Relaxed point defects in MgSi23 (Pm-3n)

Each is one defect in a periodic cell, named by the atoms that it adds and removes. Nearby atoms may have rearranged, and its site needn't be the most stable one. Unless it was free, the lattice is the bulk crystal's, which may come from another functional.

One interstitial Na atom (Mg4NaSi92), relaxed in r2SCAN with the lattice free:
97
Lattice="-10.1933 -10.1933 -0.0001 0 10.1933 -10.1917 10.1933 -10.1933 -0.0001" pbc="T T T"
Mg 0.011 -10.185 -10.174
Si -5.091 -2.537 -10.187
Si 5.102 -2.542 -10.182
Si -7.049 -1.183 -10.189
Si -3.133 -1.183 -10.189
Si 3.136 -1.188 -10.184
Si 7.068 -1.188 -10.184
Mg 0 0.008 -10.174
Si -7.049 1.2 -10.189
Si -3.133 1.2 -10.189
Si 3.136 1.205 -10.184
Si 7.068 1.205 -10.184
Si -5.091 2.554 -10.187
Si 5.102 2.559 -10.182
Si 0.004 -7.045 -8.994
Si 0.006 -3.131 -8.994
Si 0.006 3.148 -8.994
Si 0.004 7.062 -8.994
Si -1.858 -8.314 -8.312
Si 1.87 -8.319 -8.326
Si -8.323 -1.857 -8.326
Si -1.859 -1.857 -8.326
Si 1.868 -1.863 -8.312
Si 8.336 -1.863 -8.312
Si -1.859 1.874 -8.326
Si 1.868 1.88 -8.312
Si -5.091 -6.277 -8.216
Si 5.102 -6.284 -8.228
Si -5.091 -3.893 -8.228
Si 5.102 -3.899 -8.216
Si 0.005 -5.088 -7.639
Si 0.005 5.105 -7.639
Si 1.194 -10.185 -7.061
Si -1.184 0.008 -7.061
Si -1.19 -10.185 -7.049
Si -3.226 -6.953 -6.952
Si 3.231 -6.951 -6.966
Si -6.963 -3.225 -6.966
Si -3.22 -3.225 -6.966
Si 3.236 -3.224 -6.951
Si 6.968 -3.224 -6.951
Si 1.201 0.008 -7.049
Si -3.22 3.242 -6.966
Si 3.236 3.241 -6.952
Si -8.231 -5.087 -6.284
Si -1.951 -5.087 -6.284
Si 1.962 -5.089 -6.284
Si 8.242 -5.089 -6.284
Si -2.546 -10.185 -5.091
Si 2.552 -10.185 -5.096
Si -6.283 -8.227 -5.088
Si -3.9 -8.227 -5.088
Si 3.906 -8.219 -5.093
Si 6.298 -8.219 -5.093
Mg -5.091 -5.094 -5.104
Mg 5.102 -5.083 -5.104
Si -6.288 -1.957 -5.093
Si -3.895 -1.957 -5.093
Si 3.911 -1.949 -5.088
Si 6.293 -1.949 -5.088
Si -2.541 0.008 -5.096
Si 2.556 0.008 -5.09
Si -8.231 -5.093 -3.899
Si -1.951 -5.093 -3.899
Si 1.962 -5.084 -3.898
Si 8.242 -5.084 -3.898
Si -3.226 -13.416 -3.224
Si 3.236 -13.42 -3.223
Si -6.957 -6.954 -3.224
Si -3.226 -6.954 -3.224
Si 3.236 -6.95 -3.223
Si 6.968 -6.95 -3.223
Si -3.225 -3.226 -3.223
Si 3.237 -3.223 -3.224
Si -1.19 -10.185 -3.134
Si 1.199 -10.185 -3.134
Si -1.189 0.008 -3.134
Si 1.2 0.008 -3.134
Si 0.005 -15.282 -2.543
Na 5.102 -10.185 -2.543
Si 0.005 -5.088 -2.543
Si -5.091 -6.283 -1.951
Si 5.102 -6.282 -1.952
Si -5.091 -3.895 -1.952
Si 5.102 -3.893 -1.951
Si -1.86 -12.05 -1.862
Si 1.867 -12.051 -1.862
Si -8.323 -8.32 -1.862
Si -1.86 -8.32 -1.862
Si 1.867 -8.319 -1.862
Si 8.337 -8.319 -1.862
Si -1.857 -1.858 -1.862
Si 1.871 -1.857 -1.862
Si 0.01 -17.238 -1.187
Si 0.001 -13.325 -1.187
Si 0.001 -7.045 -1.187
Si 0.01 -3.132 -1.187
